Relaxed structures: CdTe/Zn0.4375Cd0.5625Te on CdTe(001)

Each layer is strained to the substrate's lattice, and an alloy is one quasirandom cell.

Bulk Zn0.4375Cd0.5625Te, strained in its (001) plane (9 Cd, 16 Te and 7 Zn atoms), relaxed in r2SCAN+rVV10:
32
Lattice="9.232 0 0 0 9.232 0 0 0 12.1447" pbc="T T T"
Zn 0.034 0.037 0.681
Cd 4.58 0.042 0.712
Zn 0.031 4.579 0.716
Cd 4.573 4.569 0.713
Te 7.035 0.003 2.123
Te 2.195 0.108 2.233
Te 7.032 4.618 2.161
Te 2.187 4.502 2.276
Zn 2.233 2.282 3.757
Cd 6.977 2.292 3.776
Cd 2.251 6.94 3.759
Cd 6.989 6.945 3.77
Te 4.492 2.304 5.18
Te 0.11 2.197 5.35
Te 4.618 6.927 5.309
Te 0.006 7.034 5.469
Zn 0.038 0.036 6.914
Cd 4.567 0.045 6.891
Cd 0.044 4.578 6.88
Cd 4.561 4.571 6.877
Te 7.028 0.114 8.351
Te 6.928 4.507 8.43
Te 2.197 0.003 8.48
Te 2.294 4.62 8.564
Zn 2.266 2.29 9.908
Zn 7.001 2.288 9.876
Zn 2.254 6.948 9.92
Cd 6.991 6.947 9.891
Te 4.635 2.294 11.18
Te 4.515 6.931 11.3
Te 0.008 2.314 11.378
Te 0.114 6.92 11.492

A superlattice of the two layers (38 Cd, 48 Te and 10 Zn atoms), relaxed in r2SCAN:
96
Lattice="9.232 0 0 0 9.232 0 0 0 37.801" pbc="T T T"
Cd 4.597 0.026 0.814
Cd 4.597 4.591 0.816
Cd 0.014 0.03 0.887
Cd 0.016 4.592 0.896
Te 2.326 0.005 2.498
Te 6.902 0.02 2.458
Te 2.329 4.613 2.503
Te 6.9 4.597 2.461
Cd 2.315 2.308 4.128
Cd 6.915 2.308 4.117
Cd 2.314 6.926 4.119
Cd 6.913 6.925 4.075
Te 9.227 2.31 5.739
Te 4.626 6.926 5.737
Te 9.218 6.926 5.72
Te 4.619 2.31 5.755
Cd 4.618 4.623 7.372
Cd 9.229 4.624 7.364
Cd 4.618 9.229 7.37
Cd 9.228 9.229 7.362
Te 2.307 0.001 8.992
Te 6.923 0.002 8.996
Te 2.307 4.619 8.994
Te 6.924 4.618 8.999
Cd 2.316 2.309 10.626
Cd 6.917 2.309 10.626
Cd 2.316 6.927 10.624
Cd 6.916 6.927 10.624
Te 9.231 2.307 12.242
Te 0 6.929 12.235
Te 4.618 2.308 12.273
Te 4.617 6.928 12.266
Cd 4.622 4.621 13.903
Cd 9.228 4.622 13.857
Cd 4.622 9.23 13.911
Cd 9.229 9.23 13.868
Te 2.287 4.625 15.498
Te 6.949 4.634 15.516
Te 2.288 9.226 15.511
Te 6.947 9.217 15.53
Cd 2.251 2.316 17.118
Cd 6.986 2.316 17.125
Cd 2.254 6.919 17.144
Cd 6.99 6.92 17.188
Te 4.615 2.324 18.654
Te 4.602 6.907 18.707
Te 0.006 2.317 18.84
Te 0.029 6.916 18.893
Zn 0.023 0.024 20.252
Cd 4.588 0.02 20.264
Zn 0.024 4.592 20.291
Cd 4.586 4.593 20.321
Te 7.03 0.001 21.702
Te 2.197 0.093 21.787
Te 2.18 4.516 21.847
Te 7.043 4.615 21.76
Zn 2.23 2.278 23.312
Cd 2.247 6.944 23.34
Cd 6.975 2.285 23.355
Cd 6.989 6.948 23.351
Te 4.484 2.301 24.746
Te 0.115 2.194 24.916
Te 4.615 6.923 24.885
Te 0.005 7.034 25.049
Cd 4.559 4.565 26.447
Zn 0.038 0.038 26.484
Cd 4.566 0.044 26.457
Cd 0.042 4.573 26.453
Te 7.028 0.114 27.916
Te 2.196 0.001 28.041
Te 6.926 4.501 28.004
Te 2.292 4.616 28.134
Zn 7.003 2.282 29.448
Zn 2.264 2.282 29.468
Cd 6.99 6.947 29.456
Zn 2.251 6.951 29.478
Te 4.631 2.275 30.734
Te 0.011 2.303 30.942
Te 4.51 6.943 30.857
Te 0.115 6.928 31.059
Zn 0.038 0.038 32.409
Cd 4.575 0.041 32.434
Zn 0.038 4.577 32.405
Cd 4.571 4.564 32.376
Te 7.034 0.006 33.845
Te 7.021 4.61 33.82
Te 2.195 0.117 33.974
Te 2.206 4.489 33.953
Cd 2.269 6.915 35.444
Cd 6.968 6.918 35.446
Zn 2.262 2.305 35.488
Cd 6.956 2.315 35.47
Te 4.511 2.309 36.933
Te 0.096 2.316 37.029
Te 4.619 6.923 37.015
Te 0.001 6.921 37.115
